Relaxed point defects in MgTaHf2N4 (P4/mmm)

Each is one defect in a periodic cell, named by the atoms that it adds and removes. Nearby atoms may have rearranged, and its site needn't be the most stable one. Unless it was free, the lattice is the bulk crystal's, which may come from another functional.

One interstitial H atom (HHf8Mg4N16Ta4), relaxed in r2SCAN with the lattice free:
33
Lattice="-4.4662 -4.4564 -4.4635 -4.4564 -4.4662 4.4635 -4.446 4.446 4.4537" pbc="T T T"
N -4.454 -4.443 -2.263
N -6.708 -6.682 -2.193
N -6.602 -4.34 -0.101
N -4.441 -2.222 -0.052
Ta -6.717 -6.673 -0.012
Mg -4.457 -4.453 -0.036
Ta -6.668 -2.216 -0.033
Ta -2.25 -2.217 0.057
H -7.736 -5.653 1.01
Hf -8.899 -6.683 2.173
Hf -6.706 -4.491 2.173
N -4.481 -4.479 2.201
N -6.702 -2.274 2.192
Hf -8.936 -2.234 2.202
Hf -4.461 -2.241 2.185
Hf -6.685 -0.038 2.208
N -4.461 -0.006 2.212
Hf -2.226 -0.006 2.185
N -8.962 -4.428 2.253
N -6.605 2.138 2.344
Mg -8.927 -4.463 4.433
N -6.702 -4.492 4.411
Mg -4.471 -4.477 4.428
N -11.147 -4.44 4.441
Ta -6.708 -2.265 4.43
N -4.584 -2.332 4.362
N -8.95 -2.243 4.441
N -6.683 -0.013 4.436
Mg -4.469 0.001 4.42
N -4.454 2.216 4.436
Hf -8.886 -2.248 6.671
N -6.65 -2.231 6.655
Hf -6.689 0.003 6.666
